Relaxed structures from a DFT study of Ga on Si's site at the 90° Shockley partial in Si (Fd-3m)

They can include metastable forms and reference structures, such as a clean host or a free molecule. Learned potentials proposed many of the starting structures, and made any amorphous part.

The defect in the dipole's cell (GaSi575, charge +1), relaxed in r2SCAN:
576
Lattice="18.8602 -18.9094 0.0129 21.0645 18.9094 -0.0214 0 0 15.3992" pbc="T T T"
Si 19.641 -16.15 0.018
Si 21.832 -15.35 0.018
Si 15.065 -13 0.011
Si 21.735 -12.99 0.013
Si 17.288 -12.206 0.014
Si 23.922 -12.161 0.012
Si 10.546 -9.879 0.013
Si 17.258 -9.837 0.011
Si 23.896 -9.818 0.008
Si 19.484 -9.053 0.01
Si 19.517 -6.689 0.011
Si 26.126 -6.695 0.001
Si 8.262 -5.888 0.008
Si 15.066 -5.9 0.004
Si 21.745 -5.9 0.008
Si 28.339 -5.928 0.023
Si 28.381 -3.583 0.032
Si 15.166 -3.532 0.004
Si 21.853 -3.538 0.009
Si 3.685 -2.759 0.019
Si 17.439 -2.758 0.005
Si 24.087 -2.748 0.002
Si 17.738 -0.406 0.013
Si 1.085 0.395 0.029
Si 19.976 0.397 -0.005
Si 20.259 2.748 0.006
Si 34.022 2.707 0.001
Si 7.34 2.79 0.001
Si 13.744 2.894 0.015
Si 22.507 3.542 0.005
Si 36.233 3.541 0.007
Si 15.952 3.604 0.006
Si 29.345 5.82 0.031
Si 16.017 5.941 0.01
Si 22.619 5.903 0.004
Si 31.599 6.626 -0.009
Si 18.228 6.707 0.003
Si 24.863 6.676 0.006
Si 24.895 9.044 0.003
Si 11.643 9.065 -0.008
Si 18.252 9.056 0.006
Si 13.852 9.825 0.025
Si 20.461 9.846 -0.001
Si 27.131 9.825 0.012
Si 20.426 12.205 -0.003
Si 27.106 12.202 0
Si 16.029 12.933 -0.007
Si 22.637 12.992 -0.005
Si 22.539 15.353 -0.008
Si 18.112 16.131 -0.009
Si 3.349 -0.399 0.08
Si 7.631 0.426 0.071
Si 29.296 3.431 0.063
Si 13.828 12.16 0.058
Si 30.596 -2.862 0.165
Si 13.349 0.611 0.262
Si 31.147 -0.623 0.669
Si 11.134 0.615 1.254
Si 33.35 -0.612 1.67
Si 11.72 -3.429 1.805
Si 10.577 2.866 1.76
Si 16.328 -16.146 1.943
Si 18.531 -15.347 1.945
Si 18.418 -12.988 1.937
Si 25.022 -12.958 1.923
Si 13.889 -12.261 1.934
Si 20.628 -12.199 1.936
Si 13.889 -9.867 1.927
Si 20.594 -9.84 1.933
Si 27.186 -9.817 1.908
Si 16.128 -9.066 1.937
Si 29.405 -9.092 1.928
Si 9.43 -9.048 1.939
Si 22.803 -9.041 1.934
Si 29.4 -6.771 1.934
Si 16.164 -6.688 1.94
Si 22.833 -6.689 1.933
Si 9.436 -6.643 1.928
Si 18.41 -5.908 1.936
Si 25.048 -5.906 1.927
Si 11.686 -5.829 1.868
Si 25.14 -3.553 1.929
Si 4.836 -3.537 1.948
Si 18.517 -3.543 1.941
Si 33.754 -2.902 1.933
Si 20.767 -2.752 1.931
Si 14.055 -2.703 1.908
Si 21.045 -0.398 1.914
Si 27.616 -0.424 1.884
Si 23.315 0.391 1.865
Si 37.712 0.402 1.917
Si 23.607 2.743 1.926
Si 4.077 2.76 1.933
Si 16.965 2.755 1.936
Si 32.721 3.377 1.916
Si 19.19 3.543 1.933
Si 25.892 3.491 1.923
Si 6.23 3.608 1.905
Si 12.711 3.728 1.92
Si 32.714 5.793 1.914
Si 19.299 5.9 1.93
Si 25.985 5.869 1.923
Si 12.734 6.037 1.931
Si 14.95 6.737 1.935
Si 21.522 6.695 1.928
Si 8.343 6.769 1.863
Si 28.263 9.033 1.941
Si 14.955 9.067 1.947
Si 21.559 9.057 1.928
Si 17.157 9.843 1.931
Si 23.784 9.843 1.925
Si 17.121 12.187 1.932
Si 23.759 12.21 1.923
Si 19.315 12.986 1.924
Si 25.983 13.006 1.925
Si 19.213 15.339 1.917
Si 21.403 16.141 1.916
Si 21.083 18.501 1.925
Si 31.598 -6.015 2.023
Si 27.356 -2.781 1.959
Si 7.061 -2.709 1.954
Si 14.527 -0.374 2.009
Si 4.481 0.412 1.999
Si 16.745 0.399 1.961
Si 30.362 2.655 2.028
Si 28.245 6.637 1.959
Si 31.576 -3.689 2.093
Si 6.793 -0.343 2.105
Si 29.814 0.339 2.322
Si 11.233 -0.344 3.461
Si 34.254 0.337 3.682
Si 9.47 3.683 3.695
Si 26.089 -9.067 3.84
Si 12.773 -9.037 3.844
Si 12.791 -6.636 3.823
Si 24.074 -2.756 3.85
Si 10.659 -2.652 3.753
Si 24.296 -0.401 3.824
Si 36.566 -0.416 3.787
Si 1.105 0.403 3.847
Si 26.514 0.371 3.776
Si 33.977 2.704 3.818
Si 13.683 2.782 3.827
Si 22.512 3.54 3.849
Si 36.205 3.528 3.832
Si 22.628 5.905 3.849
Si 9.449 6.008 3.766
Si 31.604 6.627 3.849
Si 24.874 6.684 3.844
Si 24.911 9.061 3.846
Si 20.418 12.194 3.849
Si 27.148 12.254 3.847
Si 22.626 12.984 3.846
Si 22.522 15.342 3.841
Si 18.11 16.145 3.839
Si 19.649 -16.146 3.869
Si 21.837 -15.344 3.87
Si 15.058 -13.013 3.854
Si 21.732 -12.991 3.861
Si 17.283 -12.216 3.859
Si 23.926 -12.194 3.857
Si 10.545 -9.877 3.86
Si 17.258 -9.849 3.857
Si 23.888 -9.849 3.856
Si 19.484 -9.061 3.857
Si 19.519 -6.699 3.856
Si 26.092 -6.738 3.851
Si 28.309 -6.035 3.856
Si 15.051 -5.873 3.862
Si 21.743 -5.904 3.856
Si 8.325 -5.808 3.862
Si 28.33 -3.727 3.865
Si 34.818 -3.614 3.884
Si 15.126 -3.495 3.869
Si 21.848 -3.547 3.852
Si 8.313 -3.392 3.853
Si 3.661 -2.767 3.863
Si 17.418 -2.745 3.866
Si 3.337 -0.407 3.869
Si 17.722 -0.394 3.922
Si 13.428 0.424 3.901
Si 19.992 0.394 3.873
Si 20.265 2.748 3.858
Si 26.981 2.701 3.875
Si 7.296 2.892 3.856
Si 15.899 3.552 3.856
Si 29.351 5.818 3.911
Si 15.993 5.905 3.859
Si 18.209 6.685 3.853
Si 11.643 6.773 3.852
Si 18.241 9.037 3.852
Si 11.638 9.094 3.86
Si 13.858 9.814 3.88
Si 20.449 9.836 3.852
Si 27.149 9.863 3.855
Si 13.842 12.138 3.912
Si 16.024 12.952 3.866
Si 30.467 -2.867 4.027
Si 29.322 3.417 3.982
Si 7.703 0.602 4.121
Si 29.908 -0.615 4.532
Si 9.907 0.605 5.122
Si 27.693 -0.61 5.526
Si 10.446 2.85 5.628
Si 11.71 -3.438 5.737
Si 33.413 -0.429 5.716
Si 37.699 0.394 5.705
Si 8.357 6.75 5.715
Si 21.103 18.509 5.743
Si 16.295 -16.155 5.783
Si 18.507 -15.359 5.79
Si 18.409 -12.998 5.787
Si 25.022 -12.944 5.796
Si 13.935 -12.212 5.781
Si 20.619 -12.209 5.787
Si 20.584 -9.851 5.785
Si 13.911 -9.835 5.768
Si 27.193 -9.826 5.761
Si 9.429 -9.052 5.787
Si 16.145 -9.051 5.78
Si 22.793 -9.059 5.78
Si 29.4 -9.063 5.795
Si 9.434 -6.651 5.783
Si 16.178 -6.682 5.777
Si 22.815 -6.711 5.782
Si 29.397 -6.74 5.803
Si 31.604 -5.999 5.845
Si 18.421 -5.907 5.78
Si 25.026 -5.941 5.776
Si 11.68 -5.836 5.761
Si 25.089 -3.604 5.779
Si 4.821 -3.55 5.779
Si 18.531 -3.546 5.78
Si 27.298 -2.893 5.771
Si 20.78 -2.751 5.78
Si 33.705 -2.793 5.785
Si 7.033 -2.71 5.769
Si 14.016 -2.698 5.817
Si 21.064 -0.4 5.791
Si 4.322 0.406 5.821
Si 16.585 0.404 5.845
Si 23.303 0.403 5.773
Si 16.948 2.749 5.784
Si 4.083 2.772 5.782
Si 23.596 2.754 5.78
Si 19.18 3.537 5.776
Si 25.87 3.526 5.779
Si 32.855 3.502 5.782
Si 6.241 3.63 5.8
Si 12.658 3.583 5.754
Si 12.702 5.929 5.763
Si 19.295 5.897 5.777
Si 25.972 5.893 5.778
Si 32.777 5.877 5.772
Si 14.916 6.693 5.785
Si 21.521 6.687 5.773
Si 28.228 6.663 5.806
Si 14.939 9.034 5.8
Si 21.557 9.049 5.774
Si 28.257 9.049 5.784
Si 17.148 9.813 5.778
Si 23.782 9.834 5.771
Si 17.125 12.156 5.776
Si 23.754 12.2 5.768
Si 19.311 12.986 5.772
Si 25.975 12.996 5.768
Si 19.216 15.345 5.766
Si 21.408 16.145 5.766
Si 31.578 -3.675 5.901
Si 6.529 -0.376 5.882
Si 14.263 -0.337 5.946
Si 30.627 2.679 5.885
Si 31.229 0.372 6.18
Si 9.815 -0.376 7.308
Si 26.778 0.335 7.544
Si 10.411 -2.684 7.595
Si 24.455 -0.406 7.641
Si 34.517 0.371 7.605
Si 9.466 3.676 7.587
Si 9.441 5.999 7.642
Si 19.644 -16.15 7.713
Si 21.835 -15.349 7.716
Si 15.066 -12.999 7.712
Si 21.736 -12.99 7.712
Si 17.288 -12.205 7.714
Si 23.923 -12.16 7.711
Si 10.547 -9.87 7.714
Si 17.258 -9.838 7.71
Si 23.898 -9.817 7.708
Si 12.782 -9.057 7.695
Si 19.484 -9.053 7.71
Si 26.106 -9.035 7.686
Si 12.813 -6.671 7.673
Si 19.518 -6.69 7.711
Si 26.127 -6.694 7.701
Si 8.262 -5.887 7.707
Si 15.067 -5.899 7.704
Si 21.745 -5.9 7.708
Si 28.341 -5.927 7.723
Si 28.385 -3.581 7.732
Si 34.807 -3.632 7.686
Si 8.188 -3.513 7.697
Si 15.166 -3.531 7.704
Si 21.853 -3.539 7.709
Si 3.686 -2.758 7.719
Si 17.439 -2.758 7.704
Si 24.088 -2.749 7.702
Si 17.737 -0.407 7.713
Si 36.726 -0.41 7.662
Si 1.086 0.396 7.727
Si 19.975 0.396 7.695
Si 20.254 2.748 7.703
Si 27.02 2.697 7.666
Si 34.007 2.706 7.716
Si 7.341 2.79 7.701
Si 13.742 2.894 7.716
Si 29.333 3.43 7.738
Si 22.5 3.544 7.701
Si 36.223 3.544 7.701
Si 15.951 3.603 7.707
Si 29.357 5.829 7.718
Si 16.016 5.94 7.71
Si 22.617 5.904 7.702
Si 31.606 6.638 7.698
Si 11.646 6.742 7.683
Si 18.227 6.707 7.704
Si 24.86 6.679 7.703
Si 24.894 9.047 7.7
Si 11.643 9.065 7.692
Si 18.252 9.055 7.706
Si 13.851 9.825 7.725
Si 20.46 9.847 7.699
Si 27.127 9.833 7.708
Si 20.427 12.205 7.696
Si 27.105 12.207 7.697
Si 16.025 12.94 7.69
Si 22.636 12.993 7.694
Si 22.54 15.353 7.691
Si 18.108 16.133 7.689
Si 3.35 -0.399 7.779
Si 7.631 0.426 7.771
Si 13.828 12.159 7.757
Si 30.598 -2.846 7.859
Si 13.348 0.611 7.962
Si 31.137 -0.601 8.371
Si 11.134 0.615 8.954
Si 33.345 -0.604 9.37
Si 11.72 -3.428 9.505
Si 10.577 2.866 9.46
Si 16.332 -16.146 9.634
Si 18.534 -15.347 9.638
Si 18.42 -12.988 9.636
Si 25.023 -12.958 9.622
Si 13.891 -12.259 9.636
Si 20.629 -12.198 9.635
Si 13.89 -9.866 9.628
Si 20.595 -9.84 9.632
Si 27.186 -9.816 9.607
Si 16.128 -9.065 9.637
Si 29.406 -9.091 9.627
Si 9.431 -9.046 9.641
Si 22.805 -9.04 9.633
Si 29.4 -6.769 9.634
Si 16.165 -6.687 9.639
Si 22.834 -6.688 9.633
Si 9.436 -6.642 9.628
Si 18.411 -5.908 9.636
Si 25.05 -5.905 9.626
Si 11.687 -5.828 9.568
Si 25.142 -3.552 9.63
Si 4.837 -3.537 9.647
Si 18.517 -3.542 9.64
Si 33.751 -2.896 9.631
Si 20.768 -2.751 9.631
Si 14.055 -2.703 9.608
Si 21.047 -0.398 9.613
Si 27.618 -0.423 9.589
Si 23.318 0.391 9.565
Si 37.713 0.402 9.613
Si 23.609 2.743 9.611
Si 4.078 2.76 9.632
Si 16.965 2.755 9.636
Si 32.725 3.38 9.635
Si 19.191 3.543 9.633
Si 25.895 3.494 9.607
Si 6.23 3.608 9.604
Si 12.711 3.729 9.621
Si 32.715 5.796 9.621
Si 19.299 5.9 9.629
Si 25.985 5.871 9.616
Si 12.734 6.037 9.631
Si 14.95 6.738 9.635
Si 21.523 6.695 9.628
Si 8.343 6.769 9.563
Si 28.263 9.036 9.628
Si 14.955 9.067 9.646
Si 21.559 9.057 9.626
Si 17.157 9.844 9.629
Si 23.784 9.844 9.625
Si 17.121 12.189 9.626
Si 23.76 12.21 9.622
Si 19.316 12.986 9.622
Si 25.983 13.006 9.625
Si 19.214 15.34 9.613
Si 21.403 16.141 9.614
Si 21.084 18.501 9.623
Si 31.597 -6.009 9.719
Si 27.358 -2.78 9.659
Si 7.062 -2.709 9.655
Si 14.528 -0.374 9.709
Si 4.482 0.412 9.698
Si 16.745 0.399 9.661
Si 30.364 2.661 9.726
Si 28.244 6.643 9.651
Si 31.573 -3.683 9.791
Si 6.793 -0.343 9.805
Si 29.813 0.348 10.036
Si 11.233 -0.344 11.161
Si 34.258 0.336 11.388
Si 9.47 3.683 11.396
Si 26.091 -9.064 11.539
Si 12.772 -9.038 11.545
Si 12.791 -6.637 11.523
Si 24.076 -2.753 11.549
Si 10.659 -2.652 11.453
Si 24.302 -0.398 11.524
Si 36.568 -0.417 11.484
Si 1.106 0.403 11.545
Si 26.519 0.381 11.479
Si 34 2.708 11.528
Si 13.685 2.783 11.527
Si 22.521 3.539 11.544
Si 36.224 3.528 11.524
Si 22.631 5.904 11.547
Si 9.449 6.009 11.465
Si 24.877 6.682 11.542
Si 24.913 9.059 11.544
Si 20.418 12.194 11.548
Si 27.149 12.249 11.545
Si 22.627 12.983 11.545
Si 22.522 15.341 11.54
Si 18.114 16.144 11.536
Si 19.648 -16.146 11.566
Si 21.838 -15.344 11.568
Si 15.06 -13.013 11.556
Si 21.732 -12.991 11.561
Si 17.285 -12.215 11.558
Si 23.927 -12.193 11.557
Si 10.545 -9.882 11.561
Si 17.26 -9.848 11.557
Si 23.889 -9.847 11.555
Si 19.485 -9.06 11.556
Si 19.52 -6.698 11.556
Si 26.094 -6.735 11.551
Si 28.311 -6.03 11.556
Si 15.051 -5.873 11.562
Si 21.744 -5.902 11.555
Si 8.325 -5.809 11.562
Si 28.333 -3.72 11.567
Si 34.821 -3.618 11.578
Si 15.126 -3.495 11.569
Si 21.85 -3.545 11.552
Si 8.313 -3.393 11.553
Si 3.662 -2.768 11.563
Si 17.419 -2.744 11.566
Si 3.337 -0.408 11.569
Si 17.723 -0.393 11.622
Si 13.429 0.424 11.601
Si 19.994 0.395 11.572
Si 20.272 2.748 11.554
Si 26.974 2.716 11.556
Si 7.296 2.892 11.555
Si 15.901 3.552 11.556
Si 29.337 5.822 11.593
Si 15.994 5.906 11.559
Si 31.598 6.621 11.555
Si 18.21 6.685 11.552
Si 11.643 6.774 11.552
Si 18.242 9.038 11.55
Si 11.638 9.095 11.559
Si 13.858 9.817 11.578
Si 20.45 9.836 11.551
Si 27.152 9.857 11.553
Si 13.842 12.142 11.61
Si 16.027 12.949 11.561
Si 30.471 -2.861 11.723
Si 29.291 3.438 11.654
Si 7.703 0.602 11.82
Si 29.934 -0.603 12.248
Si 9.907 0.605 12.822
Si 27.707 -0.595 13.229
Si 10.446 2.85 13.327
Si 11.71 -3.439 13.437
Si 33.421 -0.456 13.418
Si 37.7 0.392 13.405
Si 8.357 6.751 13.415
Si 21.104 18.509 13.442
Si 16.298 -16.156 13.483
Si 18.511 -15.361 13.49
Si 18.407 -12.999 13.487
Si 25.021 -12.943 13.495
Si 13.934 -12.208 13.48
Si 20.619 -12.21 13.487
Si 20.584 -9.851 13.485
Si 13.914 -9.831 13.468
Si 27.193 -9.825 13.46
Si 9.428 -9.056 13.487
Si 22.793 -9.058 13.479
Si 29.401 -9.062 13.494
Si 16.147 -9.049 13.479
Si 9.434 -6.654 13.483
Si 16.179 -6.68 13.477
Si 22.816 -6.709 13.482
Si 29.398 -6.737 13.503
Si 31.606 -5.996 13.544
Si 18.422 -5.906 13.48
Si 25.027 -5.937 13.476
Si 11.68 -5.837 13.461
Si 4.821 -3.553 13.479
Si 25.093 -3.599 13.479
Si 18.531 -3.545 13.479
Si 27.301 -2.879 13.471
Si 20.78 -2.75 13.479
Si 33.72 -2.811 13.486
Si 7.032 -2.711 13.469
Si 14.016 -2.699 13.516
Si 21.066 -0.399 13.49
Si 4.321 0.406 13.521
Si 16.586 0.405 13.545
Si 23.304 0.405 13.472
Si 16.953 2.749 13.484
Si 4.08 2.772 13.482
Si 23.601 2.756 13.479
Si 19.187 3.536 13.476
Si 25.873 3.525 13.478
Si 32.883 3.489 13.472
Si 6.239 3.63 13.5
Si 12.658 3.584 13.453
Si 12.703 5.931 13.463
Si 19.298 5.898 13.477
Si 25.973 5.892 13.478
Si 32.784 5.862 13.47
Si 14.917 6.694 13.484
Si 21.525 6.686 13.473
Si 28.23 6.656 13.506
Si 14.939 9.036 13.499
Si 21.559 9.048 13.473
Si 28.257 9.042 13.485
Si 17.149 9.812 13.477
Si 23.785 9.831 13.471
Si 17.125 12.156 13.474
Si 23.755 12.198 13.467
Si 19.312 12.985 13.471
Si 25.977 12.991 13.468
Si 19.216 15.344 13.465
Si 21.409 16.145 13.465
Si 31.58 -3.671 13.598
Si 6.529 -0.376 13.582
Si 14.264 -0.336 13.646
Ga 30.597 2.69 13.577
Si 31.275 0.36 13.899
Si 9.814 -0.376 15.007
Si 26.775 0.345 15.244
Si 10.411 -2.685 15.295
Si 24.456 -0.404 15.341
Si 34.521 0.367 15.303
Si 9.466 3.676 15.286
Si 9.44 6 15.341
Si 12.78 -9.059 15.394
Si 26.105 -9.036 15.386
Si 12.812 -6.672 15.373
Si 34.813 -3.642 15.39
Si 8.187 -3.514 15.396
Si 36.728 -0.413 15.364
Si 27.006 2.708 15.385
Si 11.646 6.741 15.383
